Relaxed structures: Pnma ZrPtGe(101) on P63/mmc Ru(10-11)

2 cells of ZrPtGe(101) on 6 of Ru(10-11), with [010] along [1-210]; the film is strained by +1.8% and −4.4% in the plane and +1.4% along its normal. The learned potential PET-MAD placed the film on the substrate, for up to three pairs of terminations. DFT then relaxed up to 6 Å on each side of the interface, with the rest of the substrate held and the rest of the film rigid, and the same atoms of each slab alone.

The interface (24 Ge, 24 Pt, 72 Ru and 24 Zr atoms), relaxed in r2SCAN+rVV10:
144
Lattice="-8.0975 0 0 0 -9.7305 0 0 0 40.32" pbc="T T F"
Ru -5.4 -5.038 7.104
Ru -2.7 -5.038 7.104
Ru -0.001 -5.038 7.104
Ru -6.749 -0.173 7.104
Ru -4.05 -0.173 7.104
Ru -1.351 -0.173 7.104
Ru -6.748 -7.259 7.389
Ru -4.049 -7.259 7.389
Ru -1.35 -7.259 7.389
Ru -5.398 -2.393 7.389
Ru -2.699 -2.393 7.389
Ru 0 -2.393 7.389
Ru -5.4 -8.813 9.06
Ru -2.701 -8.813 9.06
Ru -0.002 -8.813 9.06
Ru -6.75 -3.947 9.06
Ru -4.051 -3.947 9.06
Ru -1.352 -3.947 9.06
Ru -5.399 -6.187 9.365
Ru -2.7 -6.187 9.365
Ru 0 -6.187 9.365
Ru -6.748 -1.321 9.365
Ru -4.049 -1.321 9.365
Ru -1.35 -1.321 9.365
Ru -6.749 -7.674 11.114
Ru -4.049 -7.674 11.114
Ru -1.35 -7.674 11.114
Ru -5.399 -2.808 11.114
Ru -2.7 -2.808 11.114
Ru -0.001 -2.808 11.114
Ru -6.748 -5.054 11.451
Ru -4.049 -5.054 11.451
Ru -1.35 -5.054 11.451
Ru -5.399 -0.189 11.451
Ru -2.7 -0.189 11.451
Ru -0.001 -0.189 11.451
Ru -5.399 -6.54 13.146
Ru -6.762 -1.687 13.149
Ru -4.036 -1.687 13.148
Ru -2.69 -6.544 13.171
Ru -0.01 -6.545 13.171
Ru -1.35 -1.69 13.173
Ru -6.767 -8.797 13.468
Ru -4.031 -8.797 13.468
Ru -1.35 -8.799 13.498
Ru -5.399 -3.937 13.465
Ru -2.687 -3.934 13.476
Ru -0.013 -3.935 13.476
Ru -5.399 -0.525 15.097
Ru -6.765 -5.407 15.187
Ru -4.032 -5.407 15.185
Ru -2.691 -0.527 15.227
Ru -0.01 -0.527 15.229
Ru -1.35 -5.386 15.289
Ru -5.399 -7.662 15.499
Ru -6.779 -2.81 15.518
Ru -4.019 -2.81 15.515
Ru -2.686 -7.633 15.605
Ru -0.014 -7.633 15.606
Ru -1.35 -2.787 15.646
Ru -5.398 -4.287 17.148
Ru -6.711 -9.158 17.161
Ru -4.087 -9.158 17.16
Ru -1.351 -9.153 17.267
Ru -8.053 -4.317 17.285
Ru -2.745 -4.316 17.283
Ru -5.398 -1.728 17.357
Ru -6.678 -6.538 17.537
Ru -4.12 -6.538 17.532
Ru -8.034 -1.691 17.609
Ru -2.765 -1.691 17.605
Ru -1.35 -6.562 17.819
Ge -5.408 -0.383 19.274
Zr -7.617 -8.277 19.422
Zr -3.196 -8.277 19.422
Ge -1.357 -0.63 19.426
Zr -1.357 -3.392 19.495
Zr -5.413 -3.281 19.557
Pt -7.472 -5.3 19.774
Pt -3.346 -5.296 19.77
Ge -5.407 -6.619 20.286
Ge -1.361 -6.601 20.571
Pt -7.408 -1.24 20.686
Pt -3.406 -1.239 20.685
Pt -5.407 -8.913 21.43
Pt -1.358 -8.962 21.626
Ge -7.434 -3.499 21.673
Ge -3.383 -3.499 21.669
Pt -5.407 -4.815 22.231
Pt -1.359 -4.769 22.308
Zr -7.395 -6.898 22.552
Zr -3.421 -6.898 22.552
Zr -5.407 -1.909 22.831
Ge -7.391 -9.597 22.938
Ge -3.423 -9.597 22.938
Zr -1.359 -1.893 22.851
Ge -5.408 -6.165 24.334
Ge -1.36 -6.165 24.334
Zr -7.432 -4.138 24.446
Zr -3.383 -4.138 24.446
Zr -5.407 -8.843 24.714
Zr -1.359 -8.843 24.714
Pt -7.432 -1.195 25.093
Pt -3.383 -1.195 25.093
Ge -5.408 -2.602 25.563
Ge -1.359 -2.602 25.563
Pt -7.433 -6.746 25.779
Pt -3.384 -6.746 25.779
Pt -5.408 -4.851 26.619
Pt -1.359 -4.851 26.619
Ge -7.432 -8.994 26.835
Ge -3.383 -8.994 26.835
Pt -5.407 -0.669 27.304
Pt -1.359 -0.669 27.304
Zr -7.433 -2.753 27.684
Zr -3.384 -2.753 27.684
Zr -5.408 -7.457 27.952
Zr -1.359 -7.457 27.952
Ge -7.432 -5.43 28.062
Ge -3.383 -5.43 28.062
Ge -5.409 -2.019 29.452
Ge -1.36 -2.019 29.452
Zr -7.433 -0.007 29.562
Zr -3.384 -0.007 29.562
Zr -5.409 -4.695 29.868
Zr -1.36 -4.695 29.868
Pt -7.431 -6.739 30.174
Pt -3.382 -6.739 30.174
Ge -5.408 -8.212 30.606
Ge -1.359 -8.212 30.606
Pt -7.431 -2.633 30.899
Pt -3.383 -2.633 30.899
Pt -5.406 -0.713 31.708
Pt -1.357 -0.713 31.708
Ge -7.435 -4.955 32.234
Ge -3.386 -4.955 32.234
Pt -5.413 -6.369 32.281
Pt -1.364 -6.369 32.281
Zr -7.437 -8.241 32.647
Zr -3.388 -8.241 32.647
Zr -5.412 -3.221 32.89
Zr -1.363 -3.221 32.89
Ge -7.43 -1.227 33.247
Ge -3.382 -1.227 33.247

The strained slab of Pnma ZrPtGe(101) alone (24 Ge, 24 Pt and 24 Zr atoms), relaxed in r2SCAN+rVV10:
72
Lattice="-8.0975 0 0 0 -9.7305 0 0 0 28" pbc="T T F"
Ge -5.406 -0.632 6.935
Ge -1.357 -0.633 6.936
Zr -7.432 -8.375 7.305
Zr -3.383 -8.375 7.305
Zr -5.407 -3.362 7.574
Zr -1.358 -3.362 7.574
Pt -7.431 -5.26 7.928
Pt -3.382 -5.26 7.928
Ge -5.407 -6.657 7.978
Ge -1.358 -6.657 7.98
Pt -7.431 -1.194 8.454
Pt -3.382 -1.194 8.454
Pt -5.406 -8.986 9.303
Pt -1.357 -8.987 9.303
Ge -7.43 -3.408 9.571
Ge -3.382 -3.408 9.571
Pt -1.357 -4.85 10.041
Pt -5.406 -4.85 10.041
Zr -7.43 -6.939 10.34
Zr -3.382 -6.939 10.34
Zr -5.406 -1.886 10.65
Zr -1.357 -1.886 10.65
Ge -7.43 -9.611 10.744
Ge -3.381 -9.611 10.744
Ge -5.407 -6.191 12.139
Ge -1.358 -6.191 12.139
Zr -7.43 -4.164 12.251
Zr -3.381 -4.164 12.251
Zr -5.406 -8.869 12.519
Zr -1.357 -8.869 12.519
Pt -7.43 -1.221 12.898
Pt -3.382 -1.221 12.898
Ge -5.406 -2.628 13.368
Ge -1.357 -2.628 13.368
Pt -7.432 -6.772 13.584
Pt -3.383 -6.772 13.584
Pt -5.406 -4.876 14.423
Pt -1.357 -4.876 14.423
Ge -7.43 -9.02 14.64
Ge -3.381 -9.02 14.64
Pt -5.406 -0.695 15.109
Pt -1.357 -0.695 15.109
Zr -7.431 -2.78 15.489
Zr -3.382 -2.78 15.489
Zr -5.406 -7.484 15.757
Zr -1.357 -7.484 15.757
Ge -7.43 -5.456 15.867
Ge -3.382 -5.456 15.867
Ge -5.407 -2.045 17.257
Ge -1.358 -2.045 17.257
Zr -7.432 -0.033 17.367
Zr -3.383 -0.033 17.367
Zr -5.407 -4.721 17.673
Zr -1.359 -4.721 17.673
Pt -7.429 -6.765 17.979
Pt -3.38 -6.765 17.979
Ge -5.406 -8.238 18.411
Ge -1.358 -8.238 18.411
Pt -7.43 -2.659 18.703
Pt -3.381 -2.659 18.703
Pt -5.404 -0.739 19.513
Pt -1.356 -0.739 19.513
Ge -7.433 -4.981 20.038
Ge -3.385 -4.981 20.038
Pt -5.411 -6.395 20.086
Pt -1.362 -6.395 20.086
Zr -7.435 -8.267 20.452
Zr -3.386 -8.267 20.452
Zr -5.41 -3.247 20.695
Zr -1.362 -3.247 20.695
Ge -7.429 -1.253 21.052
Ge -3.38 -1.253 21.052

The interface (24 Ge, 24 Pt, 72 Ru and 24 Zr atoms), relaxed in r2SCAN+rVV10:
144
Lattice="-8.0975 0 0 0 -9.7305 0 0 0 40.32" pbc="T T F"
Ru -5.4 -5.038 7.067
Ru -2.7 -5.038 7.067
Ru -0.001 -5.038 7.067
Ru -6.749 -0.173 7.067
Ru -4.05 -0.173 7.067
Ru -1.351 -0.173 7.067
Ru -6.748 -7.259 7.351
Ru -4.049 -7.259 7.351
Ru -1.35 -7.259 7.351
Ru -5.398 -2.393 7.351
Ru -2.699 -2.393 7.351
Ru 0 -2.393 7.351
Ru -5.4 -8.813 9.023
Ru -2.701 -8.813 9.023
Ru -0.002 -8.813 9.023
Ru -6.75 -3.947 9.023
Ru -4.051 -3.947 9.023
Ru -1.352 -3.947 9.023
Ru -5.399 -6.187 9.327
Ru -2.7 -6.187 9.327
Ru 0 -6.187 9.327
Ru -6.748 -1.321 9.327
Ru -4.049 -1.321 9.327
Ru -1.35 -1.321 9.327
Ru -6.749 -7.674 11.076
Ru -4.049 -7.674 11.076
Ru -1.35 -7.674 11.076
Ru -5.399 -2.808 11.076
Ru -2.7 -2.808 11.076
Ru -0.001 -2.808 11.076
Ru -6.748 -5.054 11.413
Ru -4.049 -5.054 11.413
Ru -1.35 -5.054 11.413
Ru -5.399 -0.189 11.413
Ru -2.7 -0.189 11.413
Ru -0.001 -0.189 11.413
Ru -5.39 -6.544 13.122
Ru -2.708 -6.544 13.122
Ru -0.001 -6.541 13.104
Ru -6.745 -1.686 13.107
Ru -4.049 -1.679 13.12
Ru -1.353 -1.686 13.107
Ru -6.751 -8.791 13.445
Ru -1.348 -8.791 13.445
Ru -0.001 -3.937 13.446
Ru -4.049 -8.803 13.451
Ru -5.391 -3.93 13.45
Ru -2.708 -3.93 13.45
Ru -6.732 -5.427 15.153
Ru -1.366 -5.427 15.153
Ru 0 -0.59 15.159
Ru -5.406 -0.498 15.17
Ru -2.692 -0.498 15.17
Ru -4.049 -5.4 15.297
Ru 0 -7.702 15.476
Ru -5.398 -7.628 15.543
Ru -2.701 -7.628 15.543
Ru -6.717 -2.8 15.473
Ru -1.381 -2.8 15.473
Ru -4.049 -2.747 15.533
Ru -0.001 -4.319 17.022
Ru -6.807 -9.207 17.152
Ru -1.291 -9.207 17.152
Ru -5.444 -4.325 17.228
Ru -2.654 -4.325 17.227
Ru -4.049 -9.128 17.273
Ru -6.808 -6.546 17.501
Ru -1.29 -6.546 17.5
Ru -5.36 -1.617 17.472
Ru -2.738 -1.617 17.472
Ru 0 -1.758 17.582
Ru -4.049 -6.563 17.711
Ge -4.048 -3.381 19.032
Ge 0 -3.833 19.299
Pt -5.966 -8.2 19.372
Pt -2.131 -8.2 19.372
Zr 0 -0.259 19.715
Zr -4.048 -0.484 19.814
Ge 0.001 -7.008 19.885
Pt -6.183 -2.442 19.874
Pt -1.914 -2.443 19.875
Zr -5.804 -5.325 20.065
Zr -2.292 -5.325 20.064
Ge -4.048 -7.337 20.484
Ge -6.081 -1.04 21.843
Ge -2.016 -1.04 21.843
Zr -4.049 -3.11 21.904
Zr 0 -3.101 21.964
Zr -6.125 -8.095 22.183
Zr -1.972 -8.095 22.183
Pt 0 -6.089 22.258
Pt -4.049 -6.064 22.593
Ge -6.097 -4.686 22.981
Ge -2.001 -4.686 22.981
Pt -4.048 -0.479 23.209
Pt 0 -0.437 23.192
Pt -6.074 -2.405 24.077
Pt -2.023 -2.405 24.077
Ge -4.048 -7.99 24.295
Ge 0.001 -7.916 24.267
Pt -6.072 -6.556 24.746
Pt -2.024 -6.556 24.746
Zr -4.049 -4.471 25.126
Zr 0 -4.471 25.126
Zr -6.073 -9.498 25.394
Zr -2.024 -9.498 25.394
Ge -4.048 -1.795 25.505
Ge 0.001 -1.795 25.505
Ge -6.073 -5.245 26.89
Ge -2.025 -5.245 26.89
Zr -4.048 -7.272 27.002
Zr 0.001 -7.272 27.002
Zr -6.072 -2.568 27.269
Zr -2.023 -2.568 27.269
Pt -4.048 -0.485 27.648
Pt 0 -0.485 27.648
Ge -6.073 -8.809 28.119
Ge -2.024 -8.809 28.119
Pt -8.095 -4.607 28.304
Pt -4.046 -4.607 28.304
Pt -6.07 -6.582 29.157
Pt -2.022 -6.582 29.157
Ge -4.049 -2.321 29.404
Ge 0 -2.321 29.404
Pt -6.073 -0.906 29.998
Pt -2.024 -0.906 29.998
Zr -4.052 -8.7 30.254
Zr -0.003 -8.7 30.254
Zr -6.073 -3.893 30.421
Zr -2.024 -3.893 30.421
Ge -4.048 -5.95 30.471
Ge 0 -5.95 30.471
Zr -4.057 -1.818 32.225
Zr -0.008 -1.818 32.225
Ge -6.08 -9.615 32.389
Ge -2.031 -9.615 32.389
Zr -6.075 -6.57 32.355
Zr -2.026 -6.57 32.355
Pt -4.054 -4.715 32.618
Pt -0.005 -4.715 32.618
Pt -4.055 -8.352 32.905
Pt -0.006 -8.352 32.905
Ge -6.078 -3.454 33.254
Ge -2.029 -3.454 33.254

The strained slab of Pnma ZrPtGe(101) alone (24 Ge, 24 Pt and 24 Zr atoms), relaxed in r2SCAN+rVV10:
72
Lattice="-8.0975 0 0 0 -9.7305 0 0 0 28" pbc="T T F"
Ge -4.013 -3.603 6.813
Ge -0.029 -3.603 6.814
Pt -6.07 -8.246 7.3
Pt -2.02 -8.867 7.604
Pt -2.021 -2.302 7.583
Zr -7.831 -0.56 7.641
Zr -4.308 -0.56 7.642
Ge -3.92 -7.203 7.783
Ge -0.121 -7.201 7.783
Pt -6.069 -2.595 7.761
Zr -2.022 -5.218 7.937
Zr -6.068 -5.311 7.978
Ge -2.02 -1.009 9.604
Zr -3.979 -3.126 9.711
Zr -0.061 -3.126 9.711
Ge -6.069 -1.1 9.762
Zr -6.069 -8.105 9.93
Zr -2.02 -7.996 10.053
Pt -8.069 -6.107 10.176
Pt -4.07 -6.108 10.176
Ge -6.069 -4.688 10.794
Ge -2.02 -4.731 10.791
Pt -3.994 -0.464 10.989
Pt -0.046 -0.463 10.988
Pt -6.069 -2.447 11.909
Pt -2.02 -2.443 11.884
Ge -8.079 -7.963 12.078
Ge -4.059 -7.963 12.078
Pt -6.068 -6.575 12.55
Pt -2.02 -6.575 12.55
Zr -8.094 -4.491 12.93
Zr -4.045 -4.491 12.93
Zr -6.069 -9.517 13.198
Zr -2.02 -9.517 13.198
Ge -8.093 -1.814 13.309
Ge -4.044 -1.814 13.309
Ge -6.069 -5.265 14.694
Ge -2.021 -5.265 14.694
Zr -8.093 -7.291 14.806
Zr -4.044 -7.291 14.806
Zr -6.068 -2.587 15.073
Zr -2.019 -2.587 15.073
Pt -8.093 -0.504 15.452
Pt -4.044 -0.504 15.452
Ge -6.069 -8.828 15.923
Ge -2.02 -8.828 15.923
Pt -8.091 -4.627 16.108
Pt -4.042 -4.627 16.108
Pt -6.067 -6.601 16.961
Pt -2.018 -6.601 16.961
Ge -8.094 -2.341 17.208
Ge -4.045 -2.341 17.208
Pt -6.069 -0.925 17.802
Pt -2.021 -0.925 17.802
Zr -4.048 -8.719 18.058
Zr 0.001 -8.719 18.058
Zr -6.069 -3.912 18.225
Zr -2.02 -3.912 18.225
Ge -8.093 -5.969 18.275
Ge -4.044 -5.969 18.275
Zr -4.053 -1.837 20.029
Zr -0.004 -1.837 20.029
Ge -6.076 -9.634 20.193
Ge -2.027 -9.634 20.193
Zr -6.071 -6.589 20.159
Zr -2.022 -6.589 20.159
Pt -4.05 -4.734 20.422
Pt -0.002 -4.734 20.422
Pt -4.051 -8.371 20.709
Pt -0.003 -8.371 20.709
Ge -6.074 -3.474 21.058
Ge -2.025 -3.474 21.058

The interface (24 Ge, 24 Pt, 72 Ru and 24 Zr atoms), relaxed in r2SCAN+rVV10:
144
Lattice="-8.0975 0 0 0 -9.7305 0 0 0 40.32" pbc="T T F"
Ru -5.4 -5.038 6.881
Ru -2.7 -5.038 6.881
Ru -0.001 -5.038 6.881
Ru -6.749 -0.173 6.881
Ru -4.05 -0.173 6.881
Ru -1.351 -0.173 6.881
Ru -6.748 -7.259 7.166
Ru -4.049 -7.259 7.166
Ru -1.35 -7.259 7.166
Ru -5.398 -2.393 7.166
Ru -2.699 -2.393 7.166
Ru 0 -2.393 7.166
Ru -5.4 -8.813 8.837
Ru -2.701 -8.813 8.837
Ru -0.002 -8.813 8.837
Ru -6.75 -3.947 8.837
Ru -4.051 -3.947 8.837
Ru -1.352 -3.947 8.837
Ru -5.399 -6.187 9.142
Ru -2.7 -6.187 9.142
Ru 0 -6.187 9.142
Ru -6.748 -1.321 9.142
Ru -4.049 -1.321 9.142
Ru -1.35 -1.321 9.142
Ru -6.749 -7.674 10.891
Ru -4.049 -7.674 10.891
Ru -1.35 -7.674 10.891
Ru -5.399 -2.808 10.891
Ru -2.7 -2.808 10.891
Ru -0.001 -2.808 10.891
Ru -6.748 -5.054 11.228
Ru -4.049 -5.054 11.228
Ru -1.35 -5.054 11.228
Ru -5.399 -0.189 11.228
Ru -2.7 -0.189 11.228
Ru -0.001 -0.189 11.228
Ru -5.396 -6.546 12.941
Ru -0.004 -6.546 12.941
Ru -6.748 -1.683 12.93
Ru -4.043 -1.682 12.936
Ru -1.356 -1.682 12.936
Ru -2.7 -6.537 12.95
Ru -2.7 -3.933 13.244
Ru -6.748 -8.792 13.25
Ru -4.047 -8.793 13.26
Ru -1.352 -8.793 13.26
Ru -5.396 -3.934 13.251
Ru -0.003 -3.934 13.251
Ru -6.748 -5.391 15.015
Ru -4.043 -5.371 14.954
Ru -1.356 -5.371 14.954
Ru -5.386 -0.532 14.96
Ru -2.699 -0.528 14.979
Ru -0.013 -0.532 14.96
Ru -5.367 -7.631 15.323
Ru -0.031 -7.631 15.323
Ru -6.748 -2.825 15.313
Ru -4.043 -2.802 15.346
Ru -1.355 -2.802 15.346
Ru -2.699 -7.66 15.395
Ru -6.748 -9.102 16.859
Ru -4.092 -9.173 17.082
Ru -1.306 -9.173 17.082
Ru -8.082 -4.301 17.053
Ru -5.414 -4.301 17.053
Ru -2.699 -4.291 17.09
Ru -8.084 -1.718 17.223
Ru -5.412 -1.717 17.223
Ru -4.052 -6.508 17.31
Ru -1.347 -6.509 17.31
Ru -6.748 -6.54 17.399
Ru -2.699 -1.666 17.387
Ge -6.746 -0.242 19.007
Ge -2.698 -9.167 19.122
Ge -2.697 -5.858 19.355
Zr -6.747 -3.058 19.372
Zr -5.072 -7.808 19.479
Zr -0.323 -7.808 19.478
Zr -2.696 -3.18 19.563
Pt -4.522 -1.04 19.58
Pt -0.872 -1.039 19.581
Ge -6.746 -5.642 19.809
Pt -2.697 -7.521 21.206
Ge -4.742 -2.608 21.444
Ge -0.651 -2.608 21.444
Zr -4.54 -5.311 21.681
Zr -0.852 -5.311 21.68
Zr -2.697 -0.504 21.733
Zr -6.746 -0.395 21.675
Pt -6.746 -7.244 21.868
Ge -4.655 -8.388 22.664
Ge -0.74 -8.388 22.664
Pt -6.746 -3.036 22.849
Pt -2.697 -3.081 22.874
Pt -4.724 -1.073 23.664
Pt -0.669 -1.072 23.664
Ge -6.745 -5.33 23.765
Ge -2.697 -5.371 23.851
Pt -4.732 -6.603 24.448
Pt -0.66 -6.602 24.448
Zr -6.746 -8.746 24.737
Zr -2.697 -8.746 24.737
Zr -4.721 -3.72 25.005
Zr -0.672 -3.72 25.005
Ge -6.745 -1.692 25.115
Ge -2.696 -1.692 25.115
Ge -4.722 -7.972 26.5
Ge -0.673 -7.972 26.5
Zr -6.745 -5.946 26.613
Zr -2.696 -5.946 26.613
Zr -4.72 -0.92 26.88
Zr -0.672 -0.92 26.88
Pt -6.745 -3.002 27.259
Pt -2.697 -3.002 27.259
Ge -4.721 -4.409 27.729
Ge -0.672 -4.409 27.729
Pt -6.746 -8.554 27.945
Pt -2.698 -8.554 27.945
Pt -4.719 -6.661 28.753
Pt -0.67 -6.661 28.753
Ge -6.745 -1.126 29.001
Ge -2.696 -1.126 29.001
Pt -4.72 -2.488 29.589
Pt -0.671 -2.488 29.589
Zr -6.751 -4.578 29.803
Zr -2.702 -4.578 29.803
Zr -4.721 -9.278 30.054
Zr -0.672 -9.278 30.054
Ge -6.744 -7.24 30.172
Ge -2.695 -7.24 30.172
Ge -4.734 -3.925 31.598
Ge -0.685 -3.925 31.598
Zr -6.751 -1.694 31.857
Zr -2.702 -1.694 31.857
Zr -4.718 -6.625 32.012
Zr -0.67 -6.625 32.012
Pt -6.75 -8.595 32.227
Pt -2.701 -8.595 32.227
Pt -6.758 -4.555 32.773
Pt -2.709 -4.555 32.773
Ge -4.726 -9.686 33.082
Ge -0.678 -9.686 33.082
Pt -4.723 -2.384 33.503
Pt -0.674 -2.384 33.503

The strained slab of Pnma ZrPtGe(101) alone (24 Ge, 24 Pt and 24 Zr atoms), relaxed in r2SCAN+rVV10:
72
Lattice="-8.0975 0 0 0 -9.7305 0 0 0 28" pbc="T T F"
Ge -6.741 -9.598 6.584
Ge -2.692 -9.598 6.584
Pt -4.717 -1.11 7.329
Pt -0.668 -1.11 7.329
Zr -6.741 -3.054 7.51
Zr -2.692 -3.054 7.51
Zr -4.717 -7.916 7.665
Zr -0.669 -7.916 7.665
Ge -6.741 -5.887 7.757
Ge -2.692 -5.887 7.757
Ge -4.716 -2.533 9.302
Ge -0.668 -2.533 9.303
Zr -6.741 -0.429 9.373
Zr -2.692 -0.429 9.373
Zr -4.717 -5.19 9.589
Zr -0.668 -5.19 9.589
Pt -6.741 -7.213 9.966
Pt -2.692 -7.212 9.966
Ge -4.717 -8.595 10.435
Ge -0.668 -8.595 10.435
Pt -6.741 -3.042 10.697
Pt -2.692 -3.042 10.697
Pt -4.717 -1.111 11.514
Pt -0.668 -1.111 11.514
Ge -6.741 -5.294 11.717
Ge -2.692 -5.294 11.717
Pt -4.716 -6.687 12.183
Pt -0.668 -6.687 12.183
Zr -6.742 -8.788 12.572
Zr -2.693 -8.788 12.572
Zr -4.717 -3.761 12.84
Zr -0.668 -3.761 12.84
Ge -6.741 -1.734 12.951
Ge -2.692 -1.734 12.951
Ge -4.717 -8.014 14.336
Ge -0.669 -8.014 14.336
Zr -6.74 -5.987 14.448
Zr -2.692 -5.987 14.448
Zr -4.716 -0.961 14.715
Zr -0.667 -0.961 14.715
Pt -6.741 -3.044 15.094
Pt -2.692 -3.044 15.094
Ge -4.716 -4.451 15.565
Ge -0.668 -4.451 15.565
Pt -6.742 -8.595 15.781
Pt -2.693 -8.595 15.781
Pt -4.714 -6.702 16.588
Pt -0.665 -6.702 16.588
Ge -6.741 -1.167 16.836
Ge -2.692 -1.167 16.836
Pt -4.715 -2.53 17.425
Pt -0.667 -2.53 17.425
Zr -6.747 -4.619 17.639
Zr -2.698 -4.619 17.639
Zr -4.716 -9.32 17.89
Zr -0.667 -9.32 17.89
Ge -6.74 -7.282 18.007
Ge -2.691 -7.282 18.007
Ge -4.729 -3.967 19.433
Ge -0.68 -3.967 19.433
Zr -6.746 -1.736 19.693
Zr -2.698 -1.736 19.693
Zr -4.714 -6.667 19.848
Zr -0.665 -6.667 19.848
Pt -6.745 -8.637 20.062
Pt -2.697 -8.637 20.062
Pt -6.753 -4.596 20.609
Pt -2.705 -4.596 20.609
Ge -4.722 -9.728 20.917
Ge -0.673 -9.728 20.917
Pt -4.719 -2.426 21.339
Pt -0.67 -2.426 21.339
